Relaxed surfaces of Li2MgSiO4 (Pc)

Miller indices refer to the conventional cell with roughly a = 4.9 Å, b = 5.3 Å, c = 8.0 Å, beta = 128.4°. A slab's termination, or an adsorbate's site, needn't be the most stable one. Unless it was free, the lattice is the bulk crystal's, which may come from another functional.

A (010) slab (8 Li, 4 Mg, 16 O and 4 Si atoms), relaxed in r2SCAN+rVV10:
32
Lattice="4.8909 0 0 -0.022 6.2287 0 0 0 23.182" pbc="T T F"
O 2.932 1.357 7.257
O 2.964 4.845 7.29
Mg 4.818 1.542 7.36
Li 4.786 4.68 7.419
Li 2.451 3.157 8.029
O 0.768 6.215 7.968
Si 2.418 6.187 7.979
O 0.477 3.106 8.299
O 2.927 0.01 9.565
Li -0.004 6.228 9.8
O 3.223 3.125 9.891
Si 4.851 3.122 9.863
Li 2.452 1.549 10.609
O 0.497 1.774 10.622
O 0.492 4.474 10.62
Mg 2.45 4.71 10.676
Mg 0.016 1.596 12.506
O 2.949 1.36 12.562
Li -0.005 4.663 12.573
O 2.931 4.889 12.56
O 0.789 0.01 13.291
Si 2.416 0.008 13.319
Li 2.452 3.113 13.382
O 0.471 3.124 13.617
O 2.911 6.22 14.883
Li 0.016 0.043 15.153
O 3.224 3.1 15.214
Si 4.875 3.073 15.203
Li 2.352 1.565 15.763
Mg 2.362 4.656 15.822
O 0.53 1.73 15.892
O 0.475 4.471 15.925

A (010) slab (12 Li, 6 Mg, 24 O and 6 Si atoms), relaxed in r2SCAN+rVV10 with the first 24 atoms held:
48
Lattice="4.8909 0 0 -0.022 6.2287 0 0 0 28.5088" pbc="T T F"
Li 2.444 1.546 10.635
O 0.486 1.769 10.616
O 0.483 4.463 10.614
Mg 2.436 4.694 10.695
Mg 0.002 1.58 12.487
Li -0.013 4.66 12.547
O 2.939 1.349 12.568
O 2.92 4.884 12.566
O 0.777 0.009 13.299
Si 2.389 6.227 13.344
Li 2.443 3.117 13.42
O 0.467 3.1 13.612
O 2.902 6.214 14.897
Li 0.009 0.003 15.089
O 3.212 3.123 15.209
Si 4.846 3.113 15.165
O 0.486 1.769 15.943
O 0.483 4.463 15.941
Li 2.444 1.546 15.961
Mg 2.436 4.694 16.022
Mg 0.002 1.58 17.814
O 2.939 1.349 17.895
Li -0.013 4.66 17.874
O 2.92 4.884 17.893
O 2.919 1.345 7.268
O 2.952 4.835 7.299
Mg 4.806 1.529 7.36
Li 4.774 4.671 7.415
Li 2.439 3.146 8.036
O 0.754 6.204 7.973
Si 2.405 6.176 7.992
O 0.46 3.097 8.294
O 2.888 6.226 9.579
Li -0.017 6.217 9.797
O 3.21 3.116 9.896
Si 4.837 3.114 9.857
O 0.775 0.001 18.612
Si 2.402 0 18.652
Li 2.439 3.103 18.712
O 0.454 3.111 18.93
O 2.894 6.211 20.215
Li 0.005 0.032 20.473
O 3.211 3.089 20.536
Si 4.862 3.062 20.517
Li 2.339 1.557 21.094
Mg 2.35 4.644 21.149
O 0.517 1.721 21.21
O 0.463 4.46 21.24
